Relaxed structures from a DFT study of a vacancy of O at the 180° domain wall on (100) in tetragonal BaTiO3

They can include metastable forms and reference structures, such as a clean host or a free molecule. Learned potentials proposed many of the starting structures, and made any amorphous part.

The defect with the wall at one place (Ba36O107Ti36, charge +2), relaxed in r2SCAN+rVV10:
179
Lattice="8.3186 0 0 0 7.8106 0 -0.0004 0 35.1627" pbc="T T T"
Ba 4.144 0.019 0.003
Ba 8.301 0.019 0.003
O 2.063 1.971 0.003
O 6.223 1.971 0.003
Ba 4.144 3.924 0.003
Ba 8.301 3.924 0.004
O 2.063 5.877 0.003
O 6.223 5.876 0.003
Ti 1.93 1.972 1.95
Ti 1.93 5.877 1.95
O 2.113 0.019 1.96
O 6.271 0.019 1.958
O 0.104 1.971 1.962
O 4.261 1.971 1.962
Ti 6.088 1.972 1.952
O 2.113 3.924 1.959
O 6.271 3.924 1.959
O 0.104 5.877 1.962
O 4.261 5.877 1.962
Ti 6.088 5.877 1.952
Ba 4.086 0.019 3.904
Ba 8.242 0.019 3.904
O 2.109 1.973 3.921
O 6.268 1.971 3.919
Ba 4.086 3.924 3.904
Ba 8.242 3.924 3.904
O 2.109 5.876 3.921
O 6.268 5.877 3.919
Ti 1.927 1.971 5.837
Ti 6.084 1.971 5.843
Ti 1.927 5.877 5.837
Ti 6.084 5.876 5.843
O 2.108 0.019 5.877
O 6.266 0.019 5.876
O 0.105 1.971 5.867
O 4.261 1.971 5.867
O 2.108 3.924 5.883
O 6.266 3.924 5.874
O 0.105 5.877 5.867
O 4.261 5.877 5.867
Ba 4.09 0.019 7.805
Ba 8.244 0.019 7.803
O 2.112 1.965 7.841
O 6.271 1.973 7.832
Ba 4.09 3.924 7.804
Ba 8.244 3.924 7.803
O 2.112 5.884 7.841
O 6.271 5.875 7.832
Ti 1.934 1.974 9.73
Ti 6.09 1.973 9.737
Ti 1.934 5.874 9.729
Ti 6.09 5.877 9.737
O 2.114 0.019 9.819
O 6.271 0.018 9.786
O 0.112 1.972 9.776
O 4.264 1.972 9.778
O 2.115 3.925 9.789
O 6.271 3.924 9.79
O 0.112 5.877 9.776
O 4.264 5.877 9.778
Ba 4.097 0.019 11.699
Ba 8.256 0.019 11.703
O 6.284 1.969 11.742
Ba 4.095 3.924 11.706
Ba 8.259 3.924 11.705
O 6.284 5.878 11.742
O 2.112 2.008 11.776
O 2.112 5.842 11.777
Ti 1.948 1.958 13.644
Ti 6.101 1.977 13.632
Ti 1.948 5.888 13.644
Ti 6.101 5.874 13.632
O 2.123 0.02 13.666
O 6.273 0.018 13.689
O 0.12 1.976 13.701
O 4.269 1.981 13.676
O 6.278 3.924 13.685
O 0.12 5.872 13.702
O 4.269 5.868 13.676
O 2.119 3.925 13.836
Ba 4.188 0.019 15.554
Ba 8.212 0.019 15.585
O 6.268 1.981 15.645
Ba 4.154 3.925 15.59
Ba 8.193 3.924 15.597
O 6.267 5.866 15.645
O 2.154 1.781 15.742
O 2.154 6.069 15.743
O 6.253 0.019 17.58
O 0.156 1.901 17.579
O 4.208 1.927 17.579
Ti 6.058 1.959 17.58
Ti 1.958 2.109 17.58
O 2.079 3.924 17.581
O 6.247 3.924 17.58
Ti 1.958 5.74 17.58
O 0.156 5.948 17.579
O 4.208 5.921 17.579
Ti 6.058 5.889 17.58
O 2.15 1.779 19.416
O 2.15 6.071 19.416
O 6.261 1.982 19.515
O 6.261 5.866 19.515
Ba 4.182 0.019 19.606
Ba 8.207 0.019 19.576
Ba 4.148 3.924 19.571
Ba 8.189 3.924 19.565
O 2.111 3.925 21.325
O 2.118 0.02 21.499
O 6.265 0.019 21.474
O 0.11 1.975 21.456
Ti 1.944 1.958 21.518
O 4.256 1.982 21.482
Ti 6.093 1.976 21.529
O 6.272 3.924 21.478
O 0.11 5.873 21.456
Ti 1.944 5.888 21.518
O 4.256 5.867 21.482
Ti 6.093 5.873 21.529
O 2.06 2.009 23.387
O 6.225 1.969 23.422
O 2.061 5.84 23.386
O 6.225 5.879 23.422
Ba 4.136 0.019 23.471
Ba 8.293 0.019 23.456
Ba 4.133 3.924 23.464
Ba 8.297 3.924 23.454
O 2.002 0.019 25.344
O 6.169 0.018 25.378
Ti 2.184 1.974 25.439
O 4.012 1.971 25.392
Ti 6.355 1.973 25.431
O 8.185 1.972 25.393
O 2.003 3.924 25.376
O 6.167 3.924 25.373
Ti 2.184 5.875 25.44
O 4.012 5.877 25.392
Ti 6.355 5.877 25.431
O 8.185 5.876 25.393
O 2.015 1.964 27.327
O 6.176 1.973 27.335
O 2.015 5.884 27.327
O 6.176 5.875 27.335
Ba 0.036 0.019 27.364
Ba 4.2 0.019 27.364
Ba 0.036 3.924 27.365
Ba 4.2 3.924 27.364
O 2.018 0.019 29.292
O 6.178 0.019 29.291
Ti 2.2 1.972 29.332
O 4.021 1.971 29.302
Ti 6.361 1.972 29.327
O 8.183 1.971 29.302
O 2.018 3.924 29.286
O 6.178 3.924 29.294
Ti 2.2 5.878 29.333
O 4.021 5.877 29.302
Ti 6.361 5.877 29.327
O 8.184 5.877 29.302
O 2.018 1.973 31.247
O 6.177 1.971 31.249
O 2.018 5.875 31.247
O 6.177 5.877 31.249
Ba 0.041 0.019 31.265
Ba 4.203 0.019 31.265
Ba 0.041 3.924 31.265
Ba 4.203 3.924 31.265
O 2.013 0.019 33.209
O 6.173 0.019 33.211
Ti 2.196 1.971 33.22
O 4.022 1.972 33.208
Ti 6.357 1.972 33.219
O 8.184 1.972 33.208
O 2.013 3.924 33.21
O 6.173 3.924 33.21
Ti 2.196 5.877 33.22
O 4.022 5.877 33.208
Ti 6.357 5.877 33.219
O 8.184 5.877 33.208
